Relaxed crystal structures

Ba3Sn2O6(OH)2 (P1), relaxed in r2SCAN+rVV10:
{"group": "P1", "cell": {"a": 4.108, "b": 4.113, "c": 12.736, "alpha": 101.85, "beta": 102.46, "gamma": 90.05}, "sites": [["Ba", "1a", 0.5, 0.5, 0], ["Ba", "1a", 0.7281, 0.7255, 0.3449], ["Ba", "1a", 0.2637, 0.2861, 0.6629], ["Sn", "1a", 0.1143, 0.1098, 0.1709], ["Sn", "1a", 0.8864, 0.8923, 0.8311], ["O", "1a", 0.0036, 0.0019, 0.0043], ["O", "1a", 0.6206, 0.1172, 0.1799], ["O", "1a", 0.1179, 0.6131, 0.1782], ["O", "1a", 0.3921, 0.8973, 0.8384], ["O", "1a", 0.8884, 0.3954, 0.8361], ["O", "1a", 0.2342, 0.1777, 0.3422], ["O", "1a", 0.7904, 0.7862, 0.6657], ["O", "1a", 0.2918, 0.6874, 0.4944], ["H", "1a", 0.2671, 0.3787, 0.4071], ["H", "1a", 0.4972, 0.7149, 0.5546]]}

Ba3Sn2O5(OH)4 (C2), relaxed in r2SCAN+rVV10:
{"group": "C2", "cell": {"a": 10.181, "b": 5.893, "c": 7.247, "beta": 90.86}, "sites": [["Ba", "2a", 0, 0, 0], ["Ba", "4c", 0.3248, 0.0136, 0.6605], ["Sn", "4c", 0.333, 0.0047, 0.1593], ["O", "2a", 0, 0.4932, 0], ["O", "4c", 0.2563, 0.2604, -0.0011], ["O", "4c", 0.1862, 0.0202, 0.3369], ["O", "4c", 0.9159, 0.2479, 0.3299], ["O", "4c", 0.9433, 0.7444, 0.3128], ["H", "4c", 0.0008, 0.1731, 0.3468], ["H", "4c", 0.9176, 0.8411, 0.4141]]}

Ba3Sn2O5(OH)4 (C2/m), relaxed in r2SCAN+rVV10:
{"group": "C2/m", "cell": {"a": 10.511, "b": 5.878, "c": 6.98, "beta": 86.44}, "sites": [["Ba", "2a", 0, 0, 0], ["Ba", "4i", 0.3485, 0, 0.6747], ["Sn", "4i", 0.3268, 0, 0.1707], ["O", "2b", 0, 0.5, 0], ["O", "4e", 0.25, 0.25, 0], ["O", "4i", 0.1857, 0, 0.3748], ["O", "8j", 0.9268, 0.2547, 0.3193], ["H", "8j", 0.8921, 0.1617, 0.4277]]}

Ba3Sn2O5(OH)4 (C2/m), relaxed in r2SCAN+rVV10:
{"group": "C2/m", "cell": {"a": 10.359, "b": 5.996, "c": 7.689, "beta": 116.33}, "sites": [["Ba", "2a", 0, 0, 0], ["Ba", "4i", 0.7834, 0, 0.3445], ["Sn", "4i", 0.3858, 0, 0.1651], ["O", "2b", 0, 0.5, 0], ["O", "4e", 0.25, 0.25, 0], ["O", "4i", 0.3016, 0, 0.356], ["O", "8j", 0.5324, 0.2448, 0.3321], ["H", "8j", 0.583, 0.1578, 0.4551]]}

Ba3Sn2O5(OH)4 (C2/m), relaxed in r2SCAN:
{"group": "C2/m", "cell": {"a": 10.413, "b": 6.022, "c": 7.721, "beta": 116.29}, "sites": [["Ba", "2a", 0, 0, 0], ["Ba", "4i", 0.7829, 0, 0.3451], ["Sn", "4i", 0.3853, 0, 0.1644], ["O", "2b", 0, 0.5, 0], ["O", "4e", 0.25, 0.25, 0], ["O", "4i", 0.3021, 0, 0.3552], ["O", "8j", 0.5318, 0.2438, 0.3313], ["H", "8j", 0.5815, 0.158, 0.4538]]}

Ba2Sn3O7(OH)2 (P-1), relaxed in r2SCAN+rVV10:
{"group": "P-1", "cell": {"a": 5.841, "b": 9.459, "c": 4.059, "alpha": 89.98, "beta": 90.16, "gamma": 111.41}, "sites": [["Ba", "2i", 0.6542, 0.3337, 0.4993], ["Sn", "1d", 0.5, 0, 0], ["Sn", "2i", 0.1472, 0.3346, -0.0017], ["O", "1f", 0.5, 0, 0.5], ["O", "2i", 0.1721, 0.3403, 0.5003], ["O", "2i", 0.2744, 0.1447, 0.0299], ["O", "2i", 0.7928, 0.1919, 0.9994], ["O", "1e", 0.5, 0.5, 0], ["O", "1c", 0, 0.5, 0], ["H", "2i", 0.1529, 0.0835, 0.1861]]}

Ba3Sn2O5(OH)4 (C2/m), relaxed in r2SCAN+rVV10:
{"group": "C2/m", "cell": {"a": 24.84, "b": 4.228, "c": 4.095, "beta": 100.85}, "sites": [["Ba", "2d", 0, 0.5, 0.5], ["Ba", "4i", 0.6723, 0, 0.6878], ["Sn", "4i", 0.0835, 0, 0.0958], ["O", "2a", 0, 0, 0], ["O", "4i", 0.584, 0, 0.0956], ["O", "4i", 0.0852, 0, 0.5972], ["O", "4i", 0.1676, 0, 0.1612], ["O", "4i", 0.242, 0, 0.7256], ["H", "4i", 0.1966, 0, 0.3681], ["H", "4i", 0.2272, 0, 0.9281]]}

Ba3Sn2O5(OH)4 (P-1), relaxed in r2SCAN+rVV10:
{"group": "P-1", "cell": {"a": 4.146, "b": 4.159, "c": 13.206, "alpha": 104.22, "beta": 101.72, "gamma": 90.41}, "sites": [["Ba", "1e", 0.5, 0.5, 0], ["Ba", "2i", 0.7209, 0.7802, 0.3363], ["Sn", "2i", 0.1063, 0.13, 0.163], ["O", "1a", 0, 0, 0], ["O", "2i", 0.6077, 0.129, 0.165], ["O", "2i", 0.1073, 0.6297, 0.1655], ["O", "2i", 0.2169, 0.2158, 0.3262], ["O", "2i", 0.2583, 0.7324, 0.4758], ["H", "2i", 0.2283, 0.4269, 0.3877], ["H", "2i", 0.4838, 0.7429, 0.5142]]}

Ba3Sn2O5(OH)4 (C2), relaxed in r2SCAN+rVV10:
{"group": "C2", "cell": {"a": 25.925, "b": 4.135, "c": 4.144, "beta": 103.85}, "sites": [["Ba", "2b", 0, 0.5, 0.5], ["Ba", "4c", 0.1701, 0.5022, 0.783], ["Sn", "4c", 0.081, 0.0001, 0.124], ["O", "2a", 0, -0.0003, 0], ["O", "4c", 0.0823, 0.4999, 0.1225], ["O", "4c", 0.0829, 0.0008, 0.6238], ["O", "4c", 0.162, -0.0023, 0.1944], ["O", "4c", 0.2416, 1.0098, 0.6962], ["H", "4c", 0.192, 0.9984, 0.4005], ["H", "4c", 0.2509, 0.1935, 0.5698]]}

Ba3Sn3O8(OH)2 (Pm), relaxed in r2SCAN+rVV10:
{"group": "Pm", "cell": {"a": 4.117, "b": 4.103, "c": 14.541, "beta": 101.03}, "sites": [["Ba", "1b", 0.641, 0.5, 0.282], ["Ba", "1b", 0.8415, 0.5, 0.5758], ["Ba", "1b", 1.0478, 0.5, 0.8719], ["Sn", "1a", 0.0461, 0, 0.1465], ["Sn", "1a", 0.2456, 0, 0.4344], ["Sn", "1a", 0.4431, 0, 0.7243], ["O", "1a", 0.0403, 0, 0.0009], ["O", "1a", 0.5534, 0, 0.1475], ["O", "1b", 0.0563, 0.5, 0.1559], ["O", "1a", 0.1518, 0, 0.2936], ["O", "1a", 0.7513, 0, 0.4428], ["O", "1b", 0.252, 0.5, 0.4437], ["O", "1a", 0.3461, 0, 0.5839], ["O", "1a", 0.9491, 0, 0.7352], ["O", "1b", 0.4527, 0.5, 0.736], ["O", "1a", 0.4997, 0, 0.8733], ["H", "1a", 0.7, 0, 0.9226], ["H", "1a", 0.2821, 0, 1.0138]]}
